Relaxed structures: I41/amd Sn(110) on Fm-3m NdS(100)

5 cells of Sn(110) on 4 of NdS(100), with [1-10] along [011]; the film is strained by +1.9% and −1.7% in the plane and +0.2% along its normal. The learned potential PET-MAD placed the film on the substrate, for up to three pairs of terminations. DFT then relaxed up to 6 Å on each side of the interface, with the rest of the substrate held and the rest of the film rigid, and the same atoms of each slab alone.

The interface (Nd20S20Sn30), relaxed in r2SCAN+rVV10:
70
Lattice="-8.111 0 0 -4.0555 -8.111 0 0 0 38.4" pbc="T T F"
S -10.138 -6.076 6.554
S -6.082 -6.076 6.554
S -6.082 -2.021 6.554
S -2.027 -2.021 6.554
Nd -8.111 -8.104 6.813
Nd -4.056 -8.104 6.813
Nd -8.111 -4.049 6.813
Nd -4.056 -4.049 6.813
S -8.111 -8.105 9.642
S -4.056 -8.105 9.642
Nd -10.138 -6.078 9.624
Nd -6.082 -6.078 9.624
S -8.111 -4.049 9.642
S -4.056 -4.049 9.642
Nd -6.082 -2.022 9.624
Nd -2.027 -2.022 9.624
S -10.139 -6.083 12.581
S -6.083 -6.083 12.581
Nd -8.111 -4.056 12.581
Nd -4.056 -4.056 12.581
S -6.083 -2.028 12.581
S -2.028 -2.028 12.581
Nd -4.056 0 12.581
Nd 0 0 12.581
Nd -10.152 -6.086 15.419
Nd -6.107 -6.084 15.422
Nd -6.103 -2.03 15.428
Nd -2.045 -2.029 15.42
S -8.13 -4.059 15.453
S -4.074 -4.057 15.533
S -4.074 -0.001 15.466
S -0.019 -0.002 15.525
S -10.15 -6.085 18.253
S -6.153 -6.089 18.265
Nd -8.149 -4.036 18.334
S -6.129 -2.034 18.275
S -2.062 -2.033 18.266
Nd -4.095 -0.047 18.37
Nd -4.09 -8.066 18.549
Nd -4.089 -4.097 18.583
Sn -4.247 -6.015 21.433
Sn -8.366 -7.586 21.549
Sn -8.364 -4.386 21.542
Sn -4.244 -2.687 21.51
Sn -8.335 -1.16 21.539
Sn -6.311 -6.682 23.435
Sn -10.428 -5.078 23.47
Sn -6.336 -3.442 23.453
Sn -2.281 -1.817 23.504
Sn -6.353 -0.206 23.503
Sn -4.317 -7.526 25.645
Sn -8.37 -5.912 25.634
Sn -4.324 -4.281 25.641
Sn -8.355 -2.689 25.644
Sn -4.327 -1.038 25.649
Sn -10.409 -6.702 27.666
Sn -6.353 -5.08 27.666
Sn -2.298 -3.457 27.666
Sn -6.353 -1.835 27.666
Sn -2.298 -0.213 27.666
Sn -8.38 -7.525 29.791
Sn -4.324 -5.903 29.791
Sn -8.38 -4.281 29.791
Sn -4.324 -2.659 29.791
Sn -8.38 -1.037 29.791
Sn -6.353 -6.709 31.797
Sn -10.409 -5.087 31.797
Sn -6.353 -3.465 31.797
Sn -2.298 -1.842 31.797
Sn -6.353 -0.22 31.797

The strained slab of I41/amd Sn(110) alone (Sn30), relaxed in r2SCAN+rVV10:
30
Lattice="-8.111 0 0 -4.0555 -8.111 0 0 0 24" pbc="T T F"
Sn -9.85 -7.815 6.84
Sn -5.793 -6.192 6.841
Sn -9.851 -4.57 6.841
Sn -5.795 -2.949 6.842
Sn -1.738 -1.327 6.841
Sn -3.997 -7.953 8.764
Sn -8.053 -6.33 8.764
Sn -3.997 -4.708 8.766
Sn -8.053 -3.087 8.766
Sn -3.997 -1.464 8.765
Sn -6.043 -7.654 10.996
Sn -10.098 -6.032 10.996
Sn -6.042 -4.41 10.997
Sn -1.987 -2.787 10.997
Sn -6.042 -1.165 10.996
Sn -8.253 -7.969 12.997
Sn -4.198 -6.346 12.997
Sn -8.253 -4.724 12.997
Sn -4.198 -3.102 12.997
Sn -8.253 -1.48 12.997
Sn -10.28 -7.17 15.123
Sn -6.224 -5.548 15.123
Sn -2.169 -3.926 15.123
Sn -6.224 -2.303 15.123
Sn -2.169 -0.681 15.123
Sn -4.198 -7.976 17.129
Sn -8.253 -6.354 17.129
Sn -4.198 -4.731 17.129
Sn -8.253 -3.109 17.129
Sn -4.198 -1.487 17.129
